Relaxed surfaces of SrFeIrO6 (P312)

Miller indices refer to the conventional cell with roughly a = 5.3 Å, c = 5.4 Å. A slab's termination, or an adsorbate's site, needn't be the most stable one. Unless it was free, the lattice is the bulk crystal's, which may come from another functional.

A (0001) slab with FeIrO6 beyond the crystal's formula (3 Fe, 3 Ir, 18 O and 2 Sr atoms, net moment 1 μB), relaxed in r2SCAN:
26
Lattice="5.0809 0 0 -2.5404 4.4002 0 0 0 28.0426" pbc="T T F"
O 1.935 0.053 7.751
O 4.067 1.649 7.751
O 1.619 2.698 7.751
Fe 2.54 1.467 8.727
Ir 0 2.933 8.683
O 3.118 0.035 9.789
O 1.011 1.683 9.789
O 3.492 2.683 9.789
Sr 0 0 11.373
O 1.947 0.059 12.983
O 4.057 1.657 12.983
O 1.618 2.685 12.983
Fe 2.54 1.467 14.021
Ir 0 2.933 14.021
O 3.134 0.059 15.059
O 1.024 1.657 15.059
O 3.463 2.685 15.059
Sr 0 0 16.67
O 1.963 0.035 18.253
O 4.069 1.683 18.253
O 1.589 2.683 18.253
Fe 2.54 1.467 19.315
Ir 0 2.933 19.359
O 3.146 0.053 20.291
O 1.014 1.649 20.291
O 3.462 2.698 20.291

A (0001) slab with O4 beyond the crystal's formula (4 Fe, 4 Ir, 28 O and 4 Sr atoms), relaxed in r2SCAN:
40
Lattice="5.0809 0 0 0 8.8004 0 0 0 29.1719" pbc="T T F"
O 1.9 8.697 7.646
O 3.15 8.691 7.692
Sr 0.008 8.737 9.544
O 4.041 1.576 10.893
O 1.569 2.518 10.882
O 4.531 4.402 10.933
O 1.537 6.016 10.919
O 4.198 7.03 10.932
O 1.983 8.742 10.89
Fe 2.525 1.394 11.944
Ir 5.08 2.872 11.914
Fe 0.037 5.768 11.936
Ir 2.562 7.222 11.966
O 1.019 1.561 12.964
O 3.46 2.617 12.958
O 0.617 4.373 12.98
O 3.576 5.979 13.011
O 0.95 7.004 13.01
O 3.154 8.767 12.983
Sr 2.553 4.312 14.593
Sr 0.007 8.713 14.594
O 4.065 1.579 16.176
O 1.61 2.604 16.177
O 4.487 4.367 16.204
O 1.541 5.961 16.222
O 4.181 7.017 16.228
O 1.943 8.774 16.207
Ir 5.079 2.822 17.221
Fe 0.034 5.794 17.242
Fe 2.523 1.368 17.252
Ir 2.56 7.272 17.273
O 3.11 0.001 18.254
O 1.023 1.616 18.268
O 3.442 2.63 18.255
O 0.577 4.341 18.297
O 3.599 5.976 18.293
O 0.991 6.919 18.305
Sr 2.552 4.337 19.643
O 0.66 4.299 21.541
O 4.491 4.287 21.495

A (0001) slab with Fe2Ir2O10 beyond the crystal's formula (6 Fe, 6 Ir, 34 O and 4 Sr atoms, net moment 6 μB), relaxed in r2SCAN:
50
Lattice="5.0809 0 0 0 8.8004 0 0 0 28.0426" pbc="T T F"
O 1.875 0.23 7.74
O 4.063 1.678 7.692
O 1.614 2.83 7.706
O 4.475 4.432 7.673
O 3.769 6.868 7.678
Fe 2.502 1.616 8.615
Ir 5.053 2.93 8.665
Ir 2.58 7.572 8.819
Fe 4.759 5.75 8.855
O 0.899 7.068 9.39
O 3.458 2.777 9.742
O 3.177 0.199 9.775
O 0.993 1.719 9.78
O 0.526 4.44 9.794
O 3.414 6.153 10.032
Sr 2.481 4.317 11.389
Sr 0.044 8.74 11.374
O 4.064 1.57 12.982
O 1.615 2.598 12.99
O 4.484 4.39 12.988
O 1.505 6.003 12.975
O 4.165 7.035 12.994
O 1.958 8.785 12.968
Fe 2.54 1.39 14.021
Ir 0 2.861 14.021
Fe 0 5.802 14.021
Ir 2.54 7.266 14.021
O 0.916 7.035 15.048
O 1.017 1.57 15.06
O 3.466 2.598 15.053
O 0.597 4.39 15.055
O 3.576 6.003 15.068
O 3.122 8.785 15.075
Sr 2.6 4.317 16.654
Sr 5.037 8.74 16.668
O 1.666 6.153 18.011
O 4.555 4.44 18.248
O 1.904 0.199 18.268
O 4.088 1.719 18.263
O 1.623 2.777 18.301
O 4.181 7.068 18.653
Fe 0.322 5.75 19.188
Ir 2.501 7.572 19.223
Fe 2.579 1.616 19.427
Ir 0.028 2.93 19.378
O 3.206 0.23 20.303
O 3.467 2.83 20.337
O 1.018 1.678 20.351
O 0.606 4.432 20.369
O 1.312 6.868 20.365

A (0001) slab with Sr2O6 beyond the crystal's formula (4 Fe, 4 Ir, 30 O and 6 Sr atoms), relaxed in r2SCAN:
44
Lattice="5.0809 0 0 0 8.8004 0 0 0 33.3255" pbc="T T F"
O 2.615 6.852 9.973
O 3.86 6.305 10.096
O 2.566 8.151 10.345
Sr 0.061 8.326 11.568
Sr 2.622 4.628 11.777
O 1.811 2.634 12.937
O 4.634 4.291 12.869
O 1.29 6.151 12.894
O 3.922 6.855 12.943
O 4.248 1.453 12.955
O 1.887 0.047 13.054
Fe 2.69 1.36 14.011
Ir 0.158 2.81 13.974
Fe 4.969 5.762 14.059
Ir 2.432 7.267 14.073
O 3.649 2.527 15.038
O 0.662 4.384 14.996
O 3.404 5.755 14.979
O 1.208 1.661 15.107
O 0.73 7.057 15.05
O 3.178 8.719 15.077
Sr 0.009 0.072 16.665
Sr 2.549 4.099 16.665
O 3.889 1.662 18.221
O 1.449 2.527 18.291
O 4.436 4.384 18.334
O 1.694 5.756 18.35
O 4.37 7.058 18.279
O 1.92 8.719 18.251
Fe 2.408 1.36 19.318
Fe 0.129 5.762 19.27
Ir 2.666 7.267 19.255
Ir 4.94 2.811 19.355
O 3.213 0.048 20.274
O 0.85 1.452 20.373
O 3.287 2.636 20.391
O 3.809 6.152 20.435
O 1.177 6.855 20.387
O 0.465 4.292 20.46
Sr 2.477 4.631 21.552
Sr 5.037 8.326 21.759
O 2.534 8.152 22.987
O 1.238 6.306 23.235
O 2.484 6.854 23.361

A (0001) slab with Sr2O4 beyond the crystal's formula (4 Fe, 4 Ir, 28 O and 6 Sr atoms, net moment 2 μB), relaxed in r2SCAN:
42
Lattice="5.0809 0 0 0 8.8004 0 0 0 33.3255" pbc="T T F"
O 1.975 1.936 10.217
O 3.308 1.947 10.203
Sr 0.078 0.464 11.668
Sr 2.622 3.987 11.711
O 2.02 0.036 12.939
O 4.55 4.565 12.924
O 1.738 6.014 12.911
O 4.366 7.233 12.914
O 3.836 1.83 12.983
O 1.348 2.525 12.951
Fe 0.181 5.904 13.956
Ir 2.717 7.359 13.962
Fe 2.404 1.479 14.117
Ir 4.969 2.995 14.101
O 3.185 0.107 15.045
O 0.663 4.457 15.036
O 3.773 6.148 15.033
O 1.135 7.033 15.03
O 0.852 1.522 15.063
O 3.242 2.835 15.052
Sr 2.549 4.651 16.662
Sr 0.01 8.601 16.662
O 1.915 0.109 18.281
O 4.249 1.521 18.261
O 1.857 2.833 18.27
O 4.437 4.457 18.285
O 1.326 6.151 18.29
O 3.964 7.034 18.294
Fe 2.697 1.48 19.207
Ir 0.132 2.996 19.221
Fe 4.917 5.905 19.366
Ir 2.382 7.359 19.363
O 1.267 1.837 20.343
O 3.079 0.037 20.386
O 3.754 2.526 20.371
O 0.55 4.566 20.397
O 3.36 6.012 20.411
O 0.732 7.234 20.41
Sr 2.474 3.982 21.613
Sr 5.024 0.466 21.654
O 1.795 1.94 23.126
O 3.129 1.932 23.106

A (0001) slab (4 Fe, 4 Ir, 24 O and 4 Sr atoms), relaxed in r2SCAN:
36
Lattice="5.0809 0 0 0 8.8004 0 0 0 25.9658" pbc="T T F"
Sr 0 0.059 8.207
O 2.086 0.01 9.172
O 3.967 1.767 9.209
O 1.503 2.581 9.222
O 4.521 4.501 9.338
O 1.547 6.067 9.335
O 4.207 7.046 9.296
Fe 2.5 1.481 10.299
Ir 5.049 2.966 10.298
Ir 2.586 7.292 10.344
Fe 0.052 5.848 10.367
O 3.188 0.075 11.299
O 0.967 1.567 11.279
O 3.405 2.712 11.322
O 0.612 4.431 11.403
O 3.601 6.084 11.44
O 0.955 7.102 11.394
Sr 2.571 4.391 12.987
Sr 5.054 8.792 12.985
O 4.024 1.685 14.53
O 1.933 0.03 14.568
O 1.589 2.701 14.577
O 4.438 4.475 14.672
O 1.579 5.967 14.692
O 4.222 7.113 14.65
Fe 2.492 1.448 15.604
Ir 5.039 2.891 15.627
Fe 0.045 5.882 15.672
Ir 2.577 7.366 15.674
O 3.105 0.101 16.633
O 0.996 1.666 16.635
O 3.417 2.647 16.674
O 1.043 6.98 16.75
O 0.458 4.41 16.799
O 3.66 6.168 16.763
Sr 2.545 4.46 17.764

A (0001) slab with Fe2Ir2O14 beyond the crystal's formula (6 Fe, 6 Ir, 38 O and 4 Sr atoms, net moment 2 μB), relaxed in r2SCAN:
54
Lattice="5.0809 0 0 0 8.8004 0 0 0 34.4547" pbc="T T F"
O 2.062 0.03 9.432
O 1.907 0.023 10.679
O 1.564 2.751 10.906
O 4.24 7.066 10.906
O 4.039 1.68 10.975
O 4.471 4.483 11.005
O 1.597 6.013 10.986
Ir 0.002 2.972 11.909
Ir 2.673 7.238 11.859
Fe 2.541 1.602 11.967
Fe 0.097 5.866 11.987
O 0.955 7.116 12.948
O 2.995 8.755 12.888
O 1.02 1.658 12.969
O 0.68 4.424 13.012
O 3.558 2.713 13.087
O 3.672 6.101 13.053
Sr 2.571 4.439 14.614
Sr 5.047 8.787 14.551
O 1.941 0.073 16.182
O 4.059 1.661 16.19
O 1.621 2.698 16.193
O 4.5 4.471 16.191
O 1.513 6.077 16.191
O 4.155 7.1 16.188
Fe 2.54 1.479 17.227
Ir 0 2.94 17.227
Fe 0 5.881 17.227
Ir 2.54 7.354 17.227
O 3.14 0.073 18.273
O 1.022 1.661 18.265
O 3.46 2.698 18.262
O 0.581 4.471 18.264
O 3.568 6.077 18.263
O 0.926 7.1 18.267
Sr 2.51 4.439 19.841
Sr 0.034 8.787 19.904
O 1.523 2.713 21.368
O 4.401 4.424 21.443
O 1.409 6.101 21.402
O 4.061 1.658 21.485
O 4.125 7.116 21.507
O 2.086 8.755 21.567
Fe 2.54 1.602 22.488
Ir 5.079 2.972 22.545
Fe 4.984 5.866 22.467
Ir 2.408 7.238 22.596
O 0.61 4.483 23.45
O 1.042 1.68 23.48
O 3.516 2.751 23.549
O 3.484 6.013 23.468
O 0.841 7.066 23.549
O 3.174 0.023 23.776
O 3.019 0.03 25.023

A (0001) slab with Ir2Sr2O8 beyond the crystal's formula (4 Fe, 6 Ir, 32 O and 6 Sr atoms, net moment 0.1 μB), relaxed in r2SCAN:
48
Lattice="5.0809 0 0 0 8.8004 0 0 0 33.3255" pbc="T T F"
O 2.704 7.731 7.415
Ir 2.26 7.287 9.011
O 0.497 7.45 9.332
O 2.705 5.643 9.521
O 2.73 8.467 10.293
Sr 0.032 8.61 11.512
Sr 2.543 4.552 11.734
O 4.612 4.403 12.849
O 4.138 1.603 12.949
O 1.693 2.663 12.928
O 1.366 6.2 12.882
O 4.001 6.994 12.903
O 1.87 0.122 13.049
Fe 2.605 1.454 14.025
Ir 0.072 2.913 13.981
Fe 5.016 5.868 14.013
Ir 2.48 7.353 14.028
O 3.542 2.672 15.025
O 0.648 4.472 14.982
O 3.462 5.891 14.952
O 0.801 7.127 15.027
O 3.164 0.029 15.06
O 1.107 1.726 15.099
Sr 0.003 0.084 16.652
Sr 2.548 4.294 16.663
O 3.98 1.702 18.233
O 1.874 0.055 18.267
O 1.548 2.687 18.308
O 4.45 4.463 18.344
O 4.264 7.101 18.258
O 1.638 5.901 18.37
Fe 2.47 1.446 19.277
Ir 5.006 2.904 19.349
Fe 0.088 5.866 19.32
Ir 2.65 7.349 19.276
O 3.176 0.085 20.278
O 0.944 1.607 20.384
O 3.395 2.632 20.403
O 3.734 6.176 20.442
O 1.067 7.021 20.384
O 0.489 4.393 20.476
Sr 2.557 4.53 21.589
Sr 5.053 8.608 21.797
O 2.329 8.469 23.043
O 2.372 5.64 23.795
O 4.578 7.447 23.982
Ir 2.817 7.282 24.309
O 2.382 7.71 25.912
